Relaxed structures: Fm-3m Al(100) on Pmmn Cu3Sn(001)

6 cells of Al(100) on 2 of Cu3Sn(001), with [011] along [010]; the film is strained by +1.5% and −2.9% in the plane and +1.0% along its normal. The learned potential PET-MAD placed the film on the substrate, for up to three pairs of terminations. DFT then relaxed up to 6 Å on each side of the interface, with the rest of the substrate held and the rest of the film rigid, and the same atoms of each slab alone.

The interface (Al36Cu36Sn12), relaxed in r2SCAN+rVV10:
84
Lattice="0 5.4595 0 -8.5639 0 0 0 0 38.4" pbc="T T F"
Sn -6.424 0.001 6.857
Sn -2.142 0.001 6.857
Cu -6.423 2.728 7.261
Cu -2.141 2.728 7.261
Cu -8.562 1.388 7.781
Cu -4.28 1.388 7.781
Cu -4.282 4.071 7.783
Cu 0 4.071 7.783
Cu -6.423 1.312 9.305
Cu -2.141 1.312 9.305
Cu -6.423 4.147 9.304
Cu -2.141 4.147 9.304
Cu -4.283 0.001 9.926
Cu -0.001 0.001 9.926
Sn -8.562 2.73 10.159
Sn -4.28 2.73 10.159
Sn -6.423 0 11.663
Sn -2.141 0 11.663
Cu -6.423 2.73 11.849
Cu -2.141 2.73 11.849
Cu -4.282 1.378 12.541
Cu 0 1.378 12.541
Cu -4.282 4.081 12.541
Cu 0 4.081 12.541
Cu -6.423 1.351 14.027
Cu -2.141 1.351 14.027
Cu -6.423 4.108 14.027
Cu -2.141 4.108 14.027
Cu -8.522 5.459 14.714
Cu -4.323 5.459 14.714
Sn -8.512 2.729 14.934
Sn -4.333 2.729 14.936
Sn -2.14 5.452 16.333
Sn -6.42 5.453 16.493
Cu -2.14 2.723 16.558
Cu -6.421 2.723 17.078
Cu -8.561 1.286 17.252
Cu -4.28 1.286 17.258
Cu -8.56 4.162 17.26
Cu -4.282 4.162 17.265
Cu -2.133 1.253 18.709
Cu -2.133 4.183 18.711
Cu -6.413 1.22 19.213
Cu -6.413 4.216 19.218
Sn -4.199 2.717 19.407
Sn -0.061 2.717 19.402
Cu -4.104 5.447 19.712
Cu -0.162 5.447 19.712
Al -2.128 1.314 21.359
Al -2.128 4.106 21.362
Al -7.762 1.317 21.651
Al -5.06 1.317 21.654
Al -7.762 4.109 21.652
Al -5.06 4.11 21.655
Al -3.526 2.712 23.458
Al -0.729 2.712 23.458
Al -3.51 5.441 23.495
Al -0.746 5.442 23.495
Al -6.411 2.712 23.602
Al -6.411 5.442 23.632
Al -7.869 1.35 25.536
Al -4.951 1.35 25.535
Al -2.128 1.35 25.514
Al -7.869 4.073 25.535
Al -4.951 4.073 25.535
Al -2.128 4.073 25.514
Al -6.41 2.711 27.57
Al -3.555 2.711 27.57
Al -0.701 2.711 27.57
Al -6.41 5.441 27.57
Al -3.555 5.441 27.57
Al -0.701 5.441 27.57
Al -7.838 1.345 29.596
Al -4.983 1.345 29.596
Al -2.128 1.345 29.596
Al -7.838 4.074 29.596
Al -4.983 4.074 29.596
Al -2.128 4.074 29.596
Al -6.41 2.709 31.637
Al -3.555 2.709 31.637
Al -0.7 2.709 31.637
Al -6.41 5.439 31.637
Al -3.555 5.439 31.637
Al -0.7 5.439 31.637

The strained slab of Fm-3m Al(100) alone (Al36), relaxed in r2SCAN+rVV10:
36
Lattice="0 5.4595 0 -8.5639 0 0 0 0 24" pbc="T T F"
Al -7.834 1.345 6.998
Al -4.98 1.345 6.998
Al -2.125 1.345 6.998
Al -7.834 4.074 6.998
Al -4.98 4.074 6.998
Al -2.125 4.074 6.998
Al -6.407 2.709 8.992
Al -3.552 2.709 8.992
Al -0.698 2.709 8.992
Al -6.407 5.439 8.992
Al -3.552 5.439 8.992
Al -0.698 5.439 8.992
Al -7.834 1.345 10.968
Al -4.98 1.345 10.968
Al -2.125 1.345 10.968
Al -7.834 4.074 10.968
Al -4.98 4.074 10.968
Al -2.125 4.074 10.968
Al -6.407 2.71 13.014
Al -3.552 2.71 13.014
Al -0.697 2.71 13.014
Al -6.407 5.44 13.014
Al -3.552 5.44 13.014
Al -0.697 5.44 13.014
Al -7.834 1.343 15.04
Al -4.98 1.343 15.04
Al -2.125 1.343 15.04
Al -7.834 4.073 15.04
Al -4.98 4.073 15.04
Al -2.125 4.073 15.04
Al -6.406 2.708 17.081
Al -3.552 2.708 17.081
Al -0.697 2.708 17.081
Al -6.406 5.438 17.081
Al -3.552 5.438 17.081
Al -0.697 5.438 17.081
